Relaxed point defects in CaYCuAs2 (P63mc)

Each is one defect in a periodic cell, named by the atoms that it adds and removes. Nearby atoms may have rearranged, and its site needn't be the most stable one. Unless it was free, the lattice is the bulk crystal's, which may come from another functional.

Y in place of one Cu atom (As28Ca14Cu13Y15, charge +2), loosely relaxed in r2SCAN:
70
Lattice="8.3284 7.2126 0 -2.0821 10.8189 0 0 0 14.5955" pbc="T T T"
Ca 2.082 6.01 0.01
Ca 2.079 13.188 0.001
Ca 6.222 13.248 0.004
Y -2.072 10.81 1.359
As -0.002 4.816 2.118
As 4.145 4.824 2.12
As 2.072 8.421 2.117
As 4.157 12.039 2.1
Cu 2.089 3.651 2.225
Cu 0.032 7.182 2.228
Cu 4.122 7.203 2.223
As 6.148 8.477 2.187
Cu 2.125 10.797 2.177
Cu 6.234 10.879 2.18
As 0.103 12.092 2.177
Cu 4.123 14.415 2.187
As 6.241 15.505 2.184
Y 0.001 2.433 4.143
Y 2.087 6.013 4.12
Y 6.23 6.001 4.145
Y 0.027 9.609 4.145
Y 4.145 9.638 4.129
Y 2.113 13.233 4.126
Y 6.244 13.198 4.125
As 2.087 3.606 5.62
As 0 7.211 5.618
As 4.163 7.214 5.624
As -2.079 10.818 5.603
As 2.075 10.825 5.638
As 6.246 10.811 5.638
As 4.174 14.429 5.635
Ca 0.006 4.817 7.328
Ca 4.16 4.803 7.329
Ca 2.082 8.411 7.331
Ca 6.245 8.407 7.323
Ca 0 12.026 7.327
Ca 4.162 12.022 7.336
Ca 6.254 15.624 7.328
Cu 0.001 0.002 9.399
As 0.008 2.376 9.436
Cu 2.076 3.6 9.435
As 2.091 6.003 9.354
As 6.274 6.013 9.429
Cu -0.006 7.224 9.445
Cu 4.173 7.213 9.413
As -0.009 9.621 9.423
As 4.179 9.605 9.385
Cu 2.073 10.822 9.449
Cu 6.251 10.816 9.418
As 2.084 13.215 9.375
As 6.257 13.222 9.378
Cu 4.167 14.434 9.442
Y -0.001 4.807 11.292
Y 4.158 4.813 11.291
Y 2.088 8.407 11.287
Y 4.171 12.021 11.297
Y 6.241 8.419 11.364
Y -0.001 12.023 11.375
Y 6.243 15.627 11.375
As 0.008 7.165 12.844
As 2.123 10.822 12.838
As 4.148 14.395 12.846
As 2.123 3.632 12.852
As 4.127 7.231 12.853
As 6.234 10.848 12.851
As -2.079 10.814 13.127
Ca 0.011 2.788 14.511
Ca 5.906 5.823 14.507
Ca 0.34 9.415 14.484
Ca 4.2 9.629 14.59

Cu in place of one Ca atom (As28Ca13Cu15Y14, charge -1), relaxed in r2SCAN:
70
Lattice="8.3284 7.2126 0 -2.0821 10.8189 0 0 0 14.5955" pbc="T T T"
Ca 2.045 5.996 0.033
Ca 6.239 6.037 0.029
Ca 4.197 9.596 0.032
Ca 0.005 9.656 0.038
Ca 2.064 13.207 0.032
Ca 6.27 13.214 0.03
Cu -0.001 0.03 2.085
Cu 2.063 3.589 2.089
As -0.005 4.838 2.13
As 4.145 4.806 2.069
As 2.074 8.421 2.084
As 6.218 8.411 2.132
Cu 6.273 10.804 2.094
As 0.011 12.016 2.14
As 4.173 12.026 2.069
As 6.235 15.654 2.076
Cu -0.004 7.227 2.165
Cu 4.155 7.197 2.166
Cu 2.102 10.815 2.169
Cu 4.168 14.424 2.152
Y 0.005 2.404 4.001
Y 2.068 13.218 4.05
Y 2.063 5.993 4.06
Y 6.257 6.032 4.05
Y -0.002 9.647 4.057
Y 4.197 9.606 4.06
Y 6.267 13.212 4.054
As -0.001 0.002 5.601
As 2.08 3.599 5.6
As -0.002 7.223 5.608
As 4.157 7.203 5.605
As 2.094 10.814 5.604
As 6.255 10.816 5.601
As 4.165 14.424 5.577
Ca 0 4.8 7.3
Ca 4.163 4.797 7.293
Ca 2.083 8.41 7.294
Ca 6.251 8.416 7.301
Ca -0.006 12.021 7.298
Ca 4.174 12.024 7.292
Ca 6.236 15.629 7.294
As 0.008 2.395 9.36
As 2.084 6.004 9.383
As 6.247 6 9.384
Cu -0.007 7.223 9.425
Cu 4.157 7.208 9.429
As 0.012 9.613 9.39
As 4.172 9.606 9.386
Cu 2.088 10.819 9.411
As 2.096 13.21 9.385
As 6.252 13.223 9.38
Cu 2.079 3.605 9.45
Cu 8.323 7.218 9.453
Cu 6.247 10.821 9.455
Cu 4.162 14.429 9.452
Y -0.002 4.835 11.358
Y 4.142 4.795 11.366
Y 2.076 8.418 11.362
Y 6.222 8.405 11.361
Y 0.018 12.012 11.358
Y 4.179 12.017 11.367
Y 6.235 15.655 11.371
As 0 0.032 12.899
As 2.062 3.594 12.894
As -0.009 7.236 12.902
As 4.149 7.198 12.9
As 2.101 10.813 12.903
As 6.272 10.809 12.889
As 4.163 14.423 12.901
Cu 0.004 2.407 13.25

Cu in place of one Y atom (As28Ca14Cu15Y13, charge -2), loosely relaxed in r2SCAN:
70
Lattice="8.3284 7.2126 0 -2.0821 10.8189 0 0 0 14.5955" pbc="T T T"
Ca 2.062 5.948 0.055
Ca 6.284 6.05 0.071
Ca 4.225 9.625 0.052
Ca -0.048 9.671 0.059
Ca 2.027 13.239 0.07
Ca 6.259 13.177 0.058
Ca 0.005 2.399 0.178
As 0.004 4.863 2.037
As 6.192 8.397 2.045
As 0.042 11.993 2.02
As 4.102 4.773 2.114
Cu -0.018 7.247 2.076
Cu 4.149 7.17 2.097
As 2.078 8.426 2.082
Cu 2.13 10.821 2.094
As 4.218 12.015 2.11
Cu 4.169 14.427 2.147
As 6.227 15.699 2.107
Cu 6.392 10.747 2.577
Cu 0 0.199 2.705
Cu 1.916 3.484 2.701
Y 2.051 6.043 4.037
Y 6.184 5.998 4.036
Y 0.055 9.619 4.029
Y 4.169 9.578 4.04
Y 2.135 13.173 4.038
Y 6.28 13.279 4.031
Cu -0.014 2.413 5.131
As -0.002 0.026 5.435
As 2.067 3.587 5.442
As 6.262 10.828 5.48
As 0.006 7.238 5.621
As 4.146 7.201 5.623
As 2.1 10.798 5.623
As 4.166 14.42 5.615
Ca 0.003 4.783 7.222
Ca 6.274 8.429 7.217
Ca -0.028 12.03 7.212
Ca 4.115 4.772 7.264
Ca 2.083 8.411 7.318
Ca 4.214 11.993 7.266
Ca 6.244 15.684 7.26
As 0.009 2.393 9.363
Cu 2.077 3.6 9.434
As 2.086 5.992 9.377
As 6.256 6 9.372
Cu -0.006 7.217 9.441
Cu 4.164 7.206 9.422
Cu 8.324 7.218 9.443
As 0.004 9.614 9.372
As 4.179 9.604 9.381
Cu 2.082 10.822 9.43
Cu 6.251 10.818 9.425
As 2.089 13.213 9.374
As 6.254 13.214 9.378
Cu 4.162 14.426 9.394
Y -0.005 4.817 11.366
Y 4.163 4.803 11.372
Y 2.081 8.418 11.374
Y 6.233 8.413 11.364
Y 0.001 12.019 11.367
Y 4.164 12.031 11.373
Y 6.228 15.626 11.375
As 2.066 3.594 12.876
As -0.001 7.226 12.893
As 4.157 7.203 12.896
As 8.324 7.229 12.874
As 2.091 10.814 12.897
As 6.265 10.808 12.878
As 4.16 14.425 12.923

Cu in place of one Y atom (As28Ca14Cu15Y13, charge -1, atomic moments summing to 0.7 μB), relaxed in r2SCAN:
70
Lattice="8.3284 7.2126 0 -2.0821 10.8189 0 0 0 14.5955" pbc="T T T"
Ca 2.056 5.943 0.034
Ca 6.287 6.054 0.045
Ca 4.233 9.623 0.031
Ca -0.039 9.667 0.023
Ca 2.033 13.233 0.039
Ca 6.264 13.167 0.037
Ca 0.004 2.401 0.15
As 0.003 4.865 2.041
As 0.049 11.986 2.035
As 4.098 4.767 2.118
Cu 4.142 7.177 2.079
Cu -0.032 7.255 2.062
As 2.075 8.422 2.086
As 6.194 8.385 2.05
Cu 2.128 10.832 2.08
As 4.231 12.008 2.113
Cu 4.155 14.434 2.116
As 6.228 15.702 2.111
Cu 6.403 10.737 2.622
Cu 0.001 0.229 2.728
Cu 1.893 3.477 2.73
Y 6.267 13.292 4.043
Y 6.165 5.999 4.05
Y 2.04 6.065 4.05
Y 0.064 9.62 4.051
Y 4.146 9.578 4.056
Y 2.142 13.173 4.057
Cu -0.015 2.417 5.122
As 0 0.037 5.418
As 2.061 3.583 5.427
As 6.266 10.821 5.46
As -0.004 7.237 5.621
As 4.145 7.196 5.621
As 2.101 10.805 5.627
As 4.169 14.428 5.614
Ca 0.001 4.781 7.239
Ca 6.274 8.427 7.235
Ca -0.023 12.028 7.236
Ca 4.118 4.771 7.283
Ca 2.081 8.408 7.332
Ca 4.218 11.993 7.283
Ca 6.245 15.685 7.28
As 0.009 2.393 9.348
Cu 2.078 3.599 9.442
As 2.086 5.992 9.37
As 6.255 6.001 9.367
Cu -0.004 7.216 9.442
Cu 4.165 7.205 9.422
Cu 8.324 7.218 9.449
As 0.004 9.615 9.366
As 4.18 9.604 9.374
Cu 2.083 10.821 9.429
Cu 6.253 10.817 9.436
As 2.09 13.213 9.368
As 6.256 13.214 9.371
Cu 4.164 14.426 9.398
Y -0.001 4.814 11.359
Y 4.167 4.802 11.367
Y 2.085 8.414 11.37
Y 6.233 8.41 11.358
Y 0.005 12.016 11.359
Y 4.168 12.029 11.366
Y 6.231 15.624 11.369
As -0.002 0.015 12.876
As 2.072 3.59 12.879
As -0.002 7.223 12.897
As 4.158 7.199 12.904
As 2.098 10.814 12.902
As 6.268 10.807 12.879
As 4.163 14.424 12.931

Y in place of one Ca atom (As64Ca31Cu32Y33, charge +1), relaxed in r2SCAN:
160
Lattice="0 0 14.5955 16.6568 0 0 8.3284 14.4252 0" pbc="T T T"
Ca 4.185 2.398 0.016
Ca 8.329 2.407 0.014
Ca 12.473 2.397 0.016
Y 16.658 2.407 -0.001
Ca 6.248 6.013 0.014
Ca 10.41 6.013 0.014
Ca 14.573 6.036 0.015
Ca 18.742 6.036 0.017
Ca 8.329 9.618 0.013
Ca 12.492 9.619 0.014
Ca 16.657 9.623 0.014
Ca 20.822 9.618 0.014
Ca 10.431 13.211 0.015
Ca 14.579 13.223 0.014
Ca 18.735 13.223 0.014
Ca 22.884 13.212 0.014
As 2.069 1.211 2.036
As 14.587 1.211 2.034
As 16.657 4.796 2.039
Cu 0.001 0.001 2.113
As 6.245 1.206 2.09
As 10.412 1.205 2.091
Cu 2.082 3.606 2.128
Cu 14.578 3.606 2.123
As 4.163 4.809 2.094
As 8.329 4.811 2.09
As 12.494 4.809 2.094
As 6.247 8.416 2.089
As 10.41 8.416 2.089
As 14.574 8.414 2.092
As 18.74 8.414 2.091
As 8.328 12.024 2.095
As 12.49 12.024 2.092
As 16.657 12.022 2.092
As 20.823 12.023 2.092
Cu 4.162 0.004 2.155
Cu 8.33 0 2.158
Cu 12.499 0.003 2.154
Cu 6.25 3.609 2.159
Cu 10.411 3.609 2.158
Cu 4.168 7.213 2.159
Cu 8.33 7.213 2.155
Cu 12.492 7.213 2.158
Cu 16.659 7.208 2.155
Cu 6.249 10.817 2.158
Cu 10.411 10.817 2.159
Cu 14.576 10.819 2.158
Cu 18.741 10.819 2.158
Y 4.171 2.413 4.071
Y 8.327 2.404 4.072
Y 12.483 2.413 4.07
Y 16.655 2.401 4.075
Y 6.25 6.013 4.072
Y 10.405 6.013 4.071
Y 14.562 6.011 4.069
Y 18.749 6.012 4.07
Y 8.327 9.61 4.071
Y 12.491 9.616 4.071
Y 16.656 9.617 4.07
Y 20.82 9.615 4.072
Y 10.404 13.212 4.07
Y 14.575 13.221 4.07
Y 18.737 13.221 4.07
Y 22.907 13.211 4.07
As 0 -0.001 5.587
As 4.159 0.003 5.581
As 8.328 0.001 5.595
As 12.498 0.003 5.581
As 2.082 3.608 5.585
As 6.244 3.607 5.599
As 10.413 3.607 5.598
As 14.574 3.607 5.586
As 4.163 7.212 5.599
As 8.328 7.214 5.603
As 12.493 7.212 5.598
As 16.656 7.208 5.582
As 6.247 10.822 5.598
As 10.409 10.822 5.598
As 14.574 10.819 5.595
As 18.739 10.819 5.595
Ca 2.085 1.2 7.301
Ca 6.247 1.199 7.312
Ca 10.41 1.199 7.312
Ca 14.573 1.199 7.301
Ca 4.168 4.81 7.315
Ca 8.329 4.806 7.318
Ca 12.489 4.81 7.314
Ca 16.657 4.81 7.301
Ca 6.245 8.415 7.318
Ca 10.412 8.415 7.318
Ca 14.576 8.415 7.312
Ca 18.738 8.415 7.312
Ca 8.329 12.015 7.315
Ca 12.495 12.02 7.312
Ca 16.657 12.02 7.312
Ca 20.819 12.02 7.312
Cu 16.656 0.006 9.446
As 4.156 2.405 9.406
As 8.329 2.404 9.391
As 12.501 2.405 9.406
As 16.658 2.404 9.395
Cu 14.578 3.604 9.445
Cu 18.734 3.604 9.445
As 6.243 6.007 9.399
As 10.415 6.008 9.399
As 14.577 6.001 9.406
As 18.737 6.002 9.407
As 8.328 9.619 9.399
As 12.492 9.615 9.391
As 16.657 9.614 9.387
As 20.822 9.616 9.391
As 10.404 13.227 9.407
As 14.574 13.223 9.387
As 18.74 13.222 9.387
As 22.91 13.228 9.408
Cu 4.163 0 9.455
Cu 8.327 0 9.451
Cu 12.491 0 9.454
Cu 6.242 3.605 9.461
Cu 10.412 3.605 9.461
Cu 8.327 7.213 9.459
Cu 12.494 7.21 9.461
Cu 16.655 7.213 9.455
Cu 20.817 7.211 9.461
Cu 10.408 10.822 9.462
Cu 14.573 10.819 9.451
Cu 18.737 10.819 9.451
Cu 22.903 10.823 9.461
Y 2.095 1.196 11.361
Y 6.251 1.2 11.369
Y 10.406 1.2 11.368
Y 14.563 1.196 11.362
Y 4.157 4.805 11.378
Y 8.329 4.811 11.371
Y 12.5 4.805 11.378
Y 16.658 4.823 11.362
Y 6.248 8.415 11.37
Y 10.41 8.415 11.37
Y 14.576 8.422 11.368
Y 18.739 8.421 11.368
Y 8.329 12.031 11.377
Y 12.498 12.02 11.368
Y 16.657 12.022 11.366
Y 20.816 12.019 11.368
As 4.167 0 12.887
As 8.328 0 12.894
As 12.489 -0.001 12.887
As 16.657 0.055 12.948
As 6.24 3.608 12.89
As 10.417 3.608 12.891
As 14.622 3.581 12.946
As 18.691 3.581 12.946
As 4.161 7.208 12.89
As 8.328 7.214 12.892
As 12.495 7.208 12.89
As 16.657 7.217 12.887
As 6.25 10.825 12.89
As 10.407 10.826 12.889
As 14.575 10.82 12.894
As 18.738 10.82 12.894

Ca in place of one Y atom (As64Ca33Cu32Y31, charge -1), relaxed in r2SCAN:
160
Lattice="0 0 14.5955 16.6568 0 0 8.3284 14.4252 0" pbc="T T T"
Ca 4.154 2.399 0.016
Ca 8.329 2.403 0.012
Ca 12.505 2.399 0.016
Ca 16.658 2.407 0.027
Ca 6.242 6.009 0.012
Ca 10.416 6.01 0.012
Ca 14.587 6.007 0.016
Ca 18.728 6.006 0.016
Ca 8.329 9.624 0.012
Ca 12.496 9.619 0.011
Ca 16.658 9.615 0.008
Ca 20.819 9.62 0.012
Ca 10.412 13.238 0.015
Ca 14.572 13.227 0.008
Ca 18.743 13.227 0.009
Ca 22.903 13.237 0.015
As 2.095 1.195 2.048
As 14.563 1.195 2.046
Cu 0.002 0.003 2.126
As 6.249 1.2 2.082
As 10.41 1.2 2.082
Cu 2.081 3.603 2.138
Cu 14.58 3.603 2.135
As 4.167 4.81 2.089
As 8.329 4.809 2.081
As 12.491 4.81 2.09
As 16.657 4.823 2.052
As 6.247 8.415 2.081
As 10.411 8.415 2.08
As 14.576 8.418 2.083
As 18.739 8.418 2.082
As 8.329 12.019 2.091
As 12.497 12.02 2.084
As 16.658 12.022 2.08
As 20.819 12.02 2.083
Cu 4.167 -0.001 2.152
Cu 8.33 -0.001 2.152
Cu 6.247 3.604 2.157
Cu 10.413 3.604 2.157
Cu 4.164 7.212 2.157
Cu 8.33 7.212 2.152
Cu 12.497 7.212 2.157
Cu 16.659 7.214 2.151
Cu 6.247 10.82 2.157
Cu 10.414 10.82 2.157
Cu 14.578 10.819 2.152
Cu 18.74 10.819 2.152
Cu 20.822 14.424 2.151
Y 4.144 2.415 4.07
Y 8.327 2.401 4.064
Y 12.512 2.414 4.07
Ca 16.656 2.401 4.066
Y 6.244 6.008 4.065
Y 10.409 6.009 4.065
Y 14.574 5.983 4.068
Y 18.737 5.983 4.07
Y 8.327 9.616 4.065
Y 12.493 9.616 4.064
Y 16.655 9.61 4.061
Y 20.818 9.616 4.064
Y 10.386 13.234 4.069
Y 14.569 13.223 4.06
Y 18.741 13.223 4.06
Y 22.924 13.233 4.068
As 4.16 0.002 5.584
As 8.328 0 5.589
As 12.497 0.002 5.585
As 2.13 3.633 5.626
As 6.253 3.607 5.585
As 10.404 3.607 5.584
As 14.525 3.634 5.626
As 4.167 7.217 5.584
As 8.328 7.212 5.591
As 12.489 7.216 5.584
As 16.656 7.208 5.585
As 6.242 10.812 5.584
As 10.413 10.811 5.583
As 14.575 10.819 5.589
As 18.738 10.819 5.589
As 8.328 14.368 5.627
Ca 2.069 1.209 7.287
Ca 6.241 1.204 7.298
Ca 10.415 1.204 7.298
Ca 14.589 1.209 7.287
Ca 4.179 4.814 7.307
Ca 8.329 4.803 7.299
Ca 12.479 4.814 7.307
Ca 16.656 4.791 7.288
Ca 6.243 8.415 7.298
Ca 10.414 8.414 7.298
Ca 14.574 8.407 7.298
Ca 18.74 8.407 7.298
Ca 8.329 12.002 7.306
Ca 12.486 12.021 7.297
Ca 16.657 12.019 7.298
Ca 20.827 12.021 7.298
Cu 4.162 -0.001 9.442
Cu 8.327 0 9.444
Cu 12.491 0 9.442
As 4.168 2.401 9.39
As 8.328 2.403 9.385
As 12.487 2.402 9.39
As 16.656 2.403 9.386
Cu 2.083 3.608 9.432
Cu 14.57 3.608 9.432
As 6.248 6.01 9.387
As 10.407 6.011 9.387
As 14.573 6.014 9.39
As 18.74 6.014 9.389
Cu 16.655 7.212 9.442
As 8.328 9.613 9.387
As 12.492 9.615 9.384
As 16.656 9.616 9.381
As 20.821 9.615 9.384
Cu 14.573 10.818 9.444
Cu 18.738 10.818 9.444
As 10.413 13.218 9.389
As 14.575 13.221 9.38
As 18.737 13.221 9.381
As 22.899 13.218 9.39
Cu 8.327 14.421 9.432
Cu 6.247 3.606 9.453
Cu 10.407 3.607 9.453
Cu 4.164 7.213 9.453
Cu 8.326 7.212 9.451
Cu 12.489 7.213 9.453
Cu 6.245 10.816 9.453
Cu 10.409 10.816 9.453
Y 2.082 1.204 11.354
Y 6.244 1.204 11.366
Y 10.414 1.204 11.365
Y 14.577 1.204 11.355
Y 4.159 4.805 11.366
Y 8.329 4.809 11.371
Y 12.499 4.806 11.366
Y 16.657 4.807 11.355
Y 6.247 8.415 11.371
Y 10.411 8.415 11.372
Y 14.576 8.413 11.365
Y 18.739 8.413 11.366
Y 8.33 12.029 11.367
Y 12.491 12.023 11.366
Y 16.658 12.022 11.366
Y 20.824 12.024 11.365
As 4.164 0.001 12.88
As 8.329 0 12.885
As 12.493 0.001 12.88
As 16.657 0.007 12.881
As 6.247 3.607 12.889
As 10.411 3.606 12.89
As 14.579 3.605 12.881
As 18.734 3.604 12.882
As 4.164 7.213 12.889
As 8.329 7.213 12.893
As 12.493 7.213 12.89
As 16.657 7.213 12.88
As 6.246 10.819 12.889
As 10.411 10.818 12.889
As 14.575 10.819 12.885
As 18.739 10.819 12.886

One Cu vacancy (As64Ca32Cu31Y32, charge -1), loosely relaxed in r2SCAN:
159
Lattice="0 0 14.5955 16.6568 0 0 8.3284 14.4252 0" pbc="T T T"
Ca 4.153 2.402 0.032
Ca 8.328 2.407 0.015
Ca 12.503 2.403 0.032
Ca 6.245 6.015 0.015
Ca 10.411 6.014 0.015
Ca 14.577 6.012 0.016
Ca 18.736 6.011 0.015
Ca 8.327 9.63 0.032
Ca 12.491 9.623 0.015
Ca 16.656 9.62 0.013
Ca 20.822 9.624 0.015
Ca 14.57 13.225 0.015
Ca 18.742 13.226 0.015
Ca 16.656 2.363 0.053
Ca 10.37 13.248 0.054
Ca 22.943 13.249 0.053
As 2.074 1.203 2.106
As 6.253 1.202 2.087
As 10.399 1.202 2.086
As 14.579 1.206 2.107
As 4.165 4.82 2.086
As 8.328 4.811 2.088
As 12.49 4.821 2.085
As 16.657 4.809 2.086
As 6.236 8.409 2.085
As 10.419 8.408 2.086
As 14.574 8.418 2.086
As 18.737 8.418 2.086
As 8.327 12.018 2.108
As 12.488 12.023 2.085
As 16.656 12.021 2.086
As 20.823 12.026 2.085
Cu 4.167 0.008 2.151
Cu 12.488 0.011 2.151
Cu 2.092 3.609 2.152
Cu 6.245 3.608 2.159
Cu 10.413 3.608 2.159
Cu 14.566 3.612 2.151
Cu 8.328 7.218 2.159
Cu 12.495 7.215 2.159
Cu 16.657 7.214 2.156
Cu 20.818 7.215 2.159
Cu 6.248 10.812 2.152
Cu 10.407 10.81 2.152
Cu 14.573 10.822 2.156
Cu 18.741 10.822 2.156
Cu 16.656 14.423 2.159
Y 16.655 2.337 4.014
Y 10.35 13.257 4.011
Y 22.959 13.257 4.011
Y 4.148 2.395 4.056
Y 8.327 2.404 4.068
Y 12.507 2.396 4.056
Y 6.245 6.01 4.069
Y 10.408 6.01 4.069
Y 14.575 6.004 4.066
Y 18.735 6.004 4.065
Y 8.326 9.633 4.056
Y 12.486 9.622 4.066
Y 16.656 9.616 4.068
Y 20.823 9.622 4.066
Y 14.564 13.224 4.064
Y 18.745 13.225 4.065
As 16.654 -0.001 5.615
As 6.24 3.602 5.591
As 10.414 3.603 5.591
As 14.585 3.601 5.581
As 18.724 3.6 5.58
As 8.327 7.217 5.591
As 12.492 7.214 5.595
As 16.656 7.212 5.594
As 20.818 7.214 5.595
As 10.407 10.832 5.58
As 14.575 10.819 5.594
As 18.737 10.819 5.594
As 22.903 10.833 5.579
As 12.479 14.417 5.579
As 16.655 14.423 5.594
As 20.832 14.417 5.579
Ca 2.08 1.201 7.3
Ca 6.236 1.197 7.303
Ca 10.418 1.197 7.303
Ca 14.573 1.202 7.3
Ca 4.155 4.802 7.303
Ca 8.326 4.807 7.305
Ca 12.498 4.802 7.304
Ca 16.655 4.797 7.3
Ca 6.246 8.424 7.303
Ca 10.407 8.424 7.303
Ca 14.572 8.413 7.311
Ca 18.738 8.413 7.311
Ca 8.326 12.021 7.301
Ca 12.481 12.026 7.298
Ca 16.655 12.022 7.311
Ca 20.83 12.026 7.298
As 4.162 2.404 9.391
As 8.327 2.404 9.389
As 12.491 2.404 9.391
As 16.655 2.404 9.389
As 6.245 6.01 9.39
As 10.409 6.011 9.389
As 14.573 6.01 9.39
As 18.737 6.009 9.389
As 8.327 9.617 9.391
As 12.49 9.618 9.389
As 16.656 9.617 9.388
As 20.821 9.617 9.389
As 10.409 13.223 9.389
As 14.572 13.224 9.389
As 18.739 13.223 9.39
As 22.902 13.224 9.389
Cu 4.161 0 9.455
Cu 8.326 0.002 9.455
Cu 12.492 0.001 9.455
Cu 16.655 0 9.454
Cu 6.244 3.607 9.455
Cu 10.408 3.607 9.456
Cu 14.573 3.606 9.455
Cu 18.736 3.606 9.455
Cu 4.163 7.213 9.455
Cu 8.326 7.213 9.455
Cu 12.489 7.213 9.455
Cu 16.654 7.211 9.455
Cu 10.408 10.821 9.454
Cu 14.57 10.821 9.455
Cu 18.739 10.821 9.455
Cu 22.901 10.821 9.455
Y 2.079 1.205 11.376
Y 6.241 1.204 11.374
Y 10.413 1.203 11.374
Y 14.574 1.205 11.376
Y 4.159 4.809 11.374
Y 8.327 4.811 11.374
Y 12.495 4.809 11.374
Y 16.655 4.804 11.376
Y 6.246 8.422 11.374
Y 10.409 8.422 11.373
Y 14.573 8.418 11.367
Y 18.738 8.418 11.368
Y 8.327 12.025 11.375
Y 12.484 12.028 11.377
Y 16.656 12.025 11.367
Y 20.826 12.028 11.377
As 4.159 0.002 12.904
As 8.327 0.001 12.894
As 12.496 0.002 12.904
As 16.655 0.002 12.887
As 6.242 3.607 12.897
As 10.414 3.606 12.897
As 14.577 3.606 12.902
As 18.735 3.606 12.903
As 8.328 7.218 12.897
As 12.493 7.216 12.893
As 16.656 7.216 12.892
As 20.82 7.216 12.893
As 10.408 10.825 12.903
As 14.575 10.821 12.892
As 18.737 10.821 12.892
As 22.904 10.826 12.903
